Relaxed surfaces of GeP3Li5 (Imm2)

Miller indices refer to the conventional cell with roughly a = 4.0 Å, b = 12.5 Å, c = 5.8 Å. A slab's termination, or an adsorbate's site, needn't be the most stable one. Unless it was free, the lattice is the bulk crystal's, which may come from another functional.

A (010) slab (3 Ge, 15 Li and 9 P atoms), relaxed in r2SCAN:
27
Lattice="4.0512 0 0 0 5.9052 0 0 0 30.7317" pbc="T T F"
Li 0 3.043 7.034
P 2.026 4.355 7.253
Li 0 5.717 7.368
P 0 1.632 9.132
Ge 2.026 3.127 9.183
Li 2.026 0.001 9.26
P 2.026 4.296 11.172
Li 0 5.811 11.239
Li 0 2.903 11.345
Li 2.026 5.867 13.209
Li 2.026 2.869 13.338
P 0 1.352 13.415
Ge 0 0.123 15.366
Li 0 2.919 15.366
P 2.026 4.552 15.366
P 0 1.352 17.317
Li 2.026 2.869 17.393
Li 2.026 5.867 17.523
Li 0 2.903 19.386
Li 0 5.811 19.493
P 2.026 4.296 19.559
Li 2.026 0.001 21.472
Ge 2.026 3.127 21.549
P 0 1.632 21.599
Li 0 5.717 23.364
P 2.026 4.355 23.479
Li 0 3.043 23.698

A (101) slab (4 Ge, 20 Li and 12 P atoms), relaxed in r2SCAN with the first 18 atoms held:
36
Lattice="7.1368 0 0 -3.544 6.1947 0 0 0 25.7789" pbc="T T F"
Li 4.735 4.11 10.371
Li 1.217 6.151 10.371
Ge 1.092 1.883 10.49
P 2.275 0.031 11.182
P -1.103 1.99 11.182
P 2.279 3.929 11.324
Li 3.607 1.909 12.065
Li -0.134 4.078 12.065
Li 3.531 6.088 12.068
Li 5.911 1.938 13.711
Li -1.252 6.093 13.711
Ge 2.242 3.865 13.831
P 3.425 2.013 14.523
P 0.047 3.972 14.523
P 3.429 5.911 14.664
Li 1.088 1.876 15.408
Li 4.757 3.891 15.406
Li 1.016 6.061 15.406
Li 3.529 2.025 7.041
Li 0.005 4.069 7.041
Ge 3.552 6.124 7.406
P 4.679 4.198 7.674
P 1.32 6.146 7.674
P 1.098 1.894 7.95
Li 5.812 2.067 8.74
Li -1.092 6.071 8.74
Li 2.353 4.057 8.768
Li 3.424 1.876 17.076
Li -0.073 3.904 17.076
Ge 3.425 5.906 17.23
P 0.96 1.654 17.878
P 4.577 4.017 17.93
P 1.214 5.968 17.93
Li 5.768 1.902 18.715
Li 2.212 3.814 18.748
Li -1.213 5.95 18.715

A (100) slab (6 Ge, 30 Li and 18 P atoms), relaxed in r2SCAN:
54
Lattice="5.9052 0 0 0 12.3472 0 0 0 24.1879" pbc="T T F"
Li 2.991 0 6.723
P 1.323 1.923 6.921
P 1.323 10.424 6.921
Li 2.797 4.048 6.987
Li 2.797 8.299 6.987
P 1.592 6.174 7.147
Li 0.093 4.167 7.159
Li 0.093 8.18 7.159
Ge 0.407 0 7.501
P 4.273 4.198 8.95
P 4.273 8.149 8.95
Li 2.855 2.017 9.023
Ge 2.995 6.174 8.979
Li 5.834 6.174 9.004
Li 2.855 10.331 9.023
P 4.581 0 9.091
Li 5.842 2.208 9.091
Li 5.842 10.139 9.091
Li 2.932 3.992 11.034
Li 5.832 4.132 11.046
Li 5.832 8.216 11.046
Li 2.932 8.355 11.034
Li 2.938 0 11.142
P 1.369 1.945 11.101
P 1.631 6.174 11.084
P 1.369 10.402 11.101
Ge 0.129 0 11.17
Ge 3.081 6.174 13.018
Li 5.891 6.174 13.046
P 4.584 0 13.104
Li 2.879 2.042 13.142
P 4.322 4.228 13.087
P 4.322 8.119 13.087
Li 2.879 10.305 13.142
Li 5.884 2.181 13.154
Li 5.884 10.166 13.154
Li 2.89 3.965 15.097
P 1.628 6.174 15.097
Li 2.89 8.382 15.097
Ge 0.042 0 15.209
Li 2.882 0 15.184
P 1.321 1.976 15.238
Li 5.808 4.157 15.165
Li 5.808 8.19 15.165
P 1.321 10.372 15.238
Ge 3.359 6.174 16.687
P 4.544 0 17.041
Li 3.045 2.007 17.029
Li 3.045 10.34 17.029
Li 5.75 2.126 17.201
Li 5.75 10.221 17.201
P 4.275 4.25 17.267
P 4.275 8.097 17.267
Li 0.038 6.174 17.464

A (112) slab (5 Ge, 25 Li and 15 P atoms), relaxed in r2SCAN with the first 18 atoms held:
45
Lattice="7.1368 0 0 -2.3941 8.8332 0 0 0 25.646" pbc="T T F"
P 2.275 1.583 10.716
Li 3.607 3.656 10.823
Li -1.252 8.152 10.765
Li -0.062 1.791 11.588
Ge 2.242 6.135 11.718
P 3.429 8.344 11.716
Li 5.911 4.306 12.336
P 0.047 6.496 12.318
Li 1.016 8.763 12.346
Li 2.291 2.417 13.107
P 3.425 4.682 13.059
Li 4.757 6.755 13.166
Li 1.088 4.89 13.931
Ge 5.786 0.4 14.061
P -0.164 2.61 14.058
P 3.591 0.761 14.66
Li 4.56 3.029 14.688
Li -0.076 7.405 14.678
P 1.1 2.281 7.142
P 4.977 0.199 7.587
Ge 0.047 0.254 7.615
Li 5.794 2.528 7.591
Li 1.228 6.909 7.699
Li 2.63 0.695 8.342
P -1.208 7.28 8.291
Li 4.697 5.122 8.627
Li 3.537 7.431 9.22
Ge 1.09 3.059 9.365
P 2.28 5.273 9.423
Li 4.773 1.215 9.974
P 5.999 3.421 9.974
Li -0.123 5.688 10.011
Li 3.405 5.45 15.433
Li 1.204 1.076 15.482
P 4.521 7.8 15.516
Li 2.108 7.745 16.056
Ge -0.134 3.551 16.319
P 0.954 5.627 16.304
Li -1.346 6.078 16.845
Li 3.389 1.907 16.899
P 4.793 3.891 17.112
Li 6.918 0.273 17.53
P 1.059 2.211 17.845
Li 2.353 4.297 17.798
Li 6.25 3.169 18.857
